Relaxed structures: Rh2Si on GaAs(110)

The contact is strained to fit the semiconductor's face, in one or more orientations, and the learned potential PET-MAD chose the terminations. DFT then relaxed each cell, with the semiconductor's middle held.

A periodic cell with two interfaces (As28Ga28Rh32Si16), relaxed in r2SCAN:
104
Lattice="4.0097 5.6706 0 -4.0097 5.6706 0 -2.0222 0.0059 41.9243" pbc="T T T"
Ga -2.005 2.835 0
Ga 2.005 2.835 0
As 0 4.253 0
As 0 9.924 0
Ga -4.01 5.671 2.005
Ga 0 5.671 2.005
As -2.005 7.088 2.005
As 2.005 7.088 2.005
Ga -2.005 2.835 4.01
As 0 4.253 4.01
Ga -2.005 8.506 4.01
As 0 9.924 4.01
Ga -4.01 5.671 6.015
Ga 0 5.671 6.015
As -2.005 7.088 6.015
As 2.005 7.088 6.015
Ga -2.006 2.85 7.996
As -0.001 4.274 8.045
Ga -2.006 8.521 7.996
As -0.001 9.944 8.046
As -2.008 7.091 9.974
As 2.002 7.091 9.974
Ga -4.012 5.688 10.074
Ga -0.003 5.689 10.074
Ga -2.008 2.897 11.889
Ga -2.008 8.568 11.889
As -0.003 4.287 12.102
As -0.003 9.957 12.103
As -2.012 7.32 14.015
As 2.002 7.32 14.015
Ga -4.016 4.955 14.528
Ga -0.007 4.968 14.523
Rh -0.006 1.841 15.403
Rh -0.006 7.513 15.398
Rh -2.011 5.609 15.823
Rh 1.998 5.609 15.823
Si -2.011 3.295 15.898
Si -2.013 8.965 15.898
Rh -0.008 4.047 17.115
Rh -0.008 9.715 17.115
Si -4.017 6.322 17.511
Si -0.007 6.324 17.509
Rh -2.012 2.1 17.869
Rh -2.013 7.771 17.869
Rh -2.014 5.115 18.816
Rh 1.997 5.115 18.816
Si -0.008 3.629 19.443
Si -0.008 9.299 19.444
Rh -4.019 6.932 19.722
Rh -0.009 6.932 19.721
Rh -2.013 2.995 20.653
Rh -2.014 8.665 20.653
Si -2.014 6.28 20.955
Si 1.995 6.28 20.955
Rh -4.019 4.807 21.51
Rh -0.009 4.807 21.51
Rh -0.009 1.972 22.425
Rh -0.009 7.643 22.425
Si -2.015 3.446 22.98
Si -2.015 9.116 22.98
Rh -2.015 5.83 23.282
Rh 1.995 5.83 23.282
Rh -4.02 4.097 24.215
Rh -0.01 4.097 24.215
Si -4.02 6.464 24.491
Si -0.01 6.464 24.491
Rh -2.016 2.279 25.118
Rh -2.016 7.95 25.118
Rh -2.014 4.935 26.066
Rh 1.995 4.935 26.066
Si -0.01 3.487 26.425
Si -0.01 9.158 26.425
Rh -4.02 6.88 26.818
Rh -0.011 6.881 26.818
Si -2.016 6.128 28.036
Si 1.994 6.128 28.036
Rh -2.016 2.772 28.113
Rh -2.016 8.443 28.113
Rh -4.021 4.678 28.535
Rh -0.011 4.678 28.535
Ga -0.011 2.112 29.407
Ga -0.011 7.783 29.407
As -2.015 4.479 29.919
As -2.015 10.149 29.919
As -4.023 7.111 31.836
As -0.014 7.111 31.836
Ga -2.019 5.723 32.044
Ga 1.991 5.723 32.044
Ga -0.015 2.834 33.874
Ga -0.015 8.504 33.874
As -2.02 4.24 33.951
As -2.02 9.91 33.951
Ga -2.022 5.676 35.91
Ga 1.988 5.676 35.91
As -4.027 7.094 35.91
As -0.017 7.094 35.91
Ga -0.017 2.841 37.915
As -2.022 4.259 37.915
Ga -0.017 8.512 37.915
As -2.022 9.929 37.915
Ga -2.022 5.676 39.919
Ga 1.988 5.676 39.919
As -4.027 7.094 39.919
As -0.017 7.094 39.919

A periodic cell with two interfaces (As39Ga39Rh48Si24), relaxed in r2SCAN:
150
Lattice="4.0097 5.6706 0 -8.0194 5.6706 0 2.657 -4.7172 40.3285" pbc="T T T"
Ga -2.005 2.835 0
Ga 2.005 2.835 0
As -4.01 4.253 0
As 0 4.253 0
Ga -2.005 8.506 0
As -4.01 9.924 0
Ga 0 0 2.005
As -2.005 1.418 2.005
Ga -4.01 5.671 2.005
Ga 0 5.671 2.005
As -6.015 7.088 2.005
As -2.005 7.088 2.005
Ga -2.005 2.835 4.01
Ga 2.005 2.835 4.01
As -4.01 4.253 4.01
As 0 4.253 4.01
Ga -2.005 8.506 4.01
As -4.01 9.924 4.01
Ga 0 0 6.015
As -2.005 1.418 6.015
Ga -4.01 5.671 6.015
Ga 0 5.671 6.015
As -6.015 7.088 6.015
As -2.005 7.088 6.015
Ga 1.986 2.838 8.041
Ga -2.003 2.862 8.004
As 4.018 4.208 7.973
As -4.016 4.264 8.021
As 0.008 4.262 8.044
Ga -1.983 8.511 7.982
Ga 0.062 -0.005 9.894
As -2.039 7.032 9.905
As -1.957 1.395 9.961
Ga -4.107 5.712 9.999
As 1.97 1.503 10.106
Ga -0.005 5.684 10.059
As -4.413 4.386 12.041
Ga -1.423 2.309 12.149
Ga -1.757 8.009 12.097
As 4.032 4.648 12.175
As -0.421 5.035 12.466
Ga 1.837 1.764 12.646
Rh -2.413 4.152 13.459
Rh -3.649 8.321 13.583
Rh -0.902 0.575 13.788
Rh -6.212 5.205 13.768
Rh 0.242 3.209 13.949
Si -3.975 5.964 14.04
Si 2.406 3.983 14.115
Rh -1.222 6.723 14.137
Si -3.067 1.919 14.183
Rh 2.484 1.809 15.326
Rh -4.29 3.702 15.335
Rh 1.013 5.502 15.387
Si -2.432 8.557 15.624
Si 0.353 1.017 15.711
Si -1.162 4.701 15.656
Rh -1.754 2.37 16.041
Rh 3.593 4.324 16.076
Rh -3.164 6.15 16.185
Rh 2.075 -0.446 16.966
Rh 0.748 3.256 17.019
Rh -0.615 7.121 17.003
Si 2.832 1.902 17.649
Si -3.862 3.805 17.635
Si 1.471 5.686 17.654
Rh -0.297 0.809 17.923
Rh -1.621 4.591 17.919
Rh -2.957 8.395 17.896
Rh -2.605 2.109 18.849
Rh 2.751 4.007 18.84
Rh -3.933 5.894 18.881
Si 1.003 -0.857 19.131
Si -1.683 6.7 19.129
Si -0.357 2.914 19.155
Rh 1.699 1.521 19.717
Rh -4.97 3.388 19.721
Rh 0.378 5.287 19.729
Rh -0.973 0.565 20.598
Rh 4.385 2.469 20.593
Rh -2.299 4.328 20.622
Si -3.026 1.973 21.183
Si 2.313 3.862 21.169
Si -4.338 5.756 21.21
Rh 1.419 -0.716 21.467
Rh 0.066 3.053 21.486
Rh -1.267 6.837 21.456
Rh 2.382 1.755 22.389
Rh -4.303 3.667 22.434
Rh 1.053 5.538 22.42
Si 0.14 0.954 22.668
Si -1.186 4.748 22.702
Si -2.526 8.523 22.673
Rh -1.959 2.398 23.325
Rh 3.423 4.205 23.303
Rh -3.273 6.165 23.368
Rh -0.492 7.096 24.151
Rh 2.249 -0.401 24.25
Rh 0.92 3.32 24.28
Si 3.02 1.962 24.607
Si -3.771 3.836 24.701
Si 1.513 5.651 24.682
Rh -0.321 0.782 24.934
Rh 5.148 2.754 25
Rh -1.618 4.643 24.999
Si -0.389 2.866 26.142
Si 1.066 -0.742 26.214
Rh -2.556 2.003 26.188
Si -1.31 6.911 26.291
Rh 2.908 4.163 26.377
Rh 1.772 1.522 26.537
Rh -3.543 6.143 26.559
Rh -4.989 3.595 26.74
Rh 0.257 5.103 26.874
Ga 4.488 2.702 27.676
As -1.761 0.318 27.862
As 2.687 -0.081 28.151
Ga -3.097 3.285 28.228
Ga 1.246 3.256 28.178
As -1.743 5.333 28.29
As 4.633 2.45 30.218
Ga -1.351 0.964 30.271
Ga -1.443 6.662 30.329
Ga 2.726 0.942 30.434
As -3.386 2.313 30.421
As 0.708 2.343 30.365
Ga 0.636 -1.883 32.285
As -1.34 -0.457 32.285
Ga -3.332 3.792 32.346
Ga 0.659 3.813 32.323
As -1.355 5.215 32.309
As 2.668 -0.513 32.357
Ga -1.353 0.953 34.314
Ga 2.657 0.953 34.314
As -3.358 2.371 34.314
As 0.652 2.371 34.314
As 4.662 2.371 34.314
Ga -1.353 6.624 34.314
Ga 0.652 -1.882 36.319
As -1.353 -0.464 36.319
As 2.657 -0.464 36.319
Ga -3.358 3.789 36.319
Ga 0.652 3.789 36.319
As -1.353 5.206 36.319
Ga -1.353 0.953 38.324
Ga 2.657 0.953 38.324
As -3.358 2.371 38.324
As 0.652 2.371 38.324
As 4.662 2.371 38.324
Ga -1.353 6.624 38.324
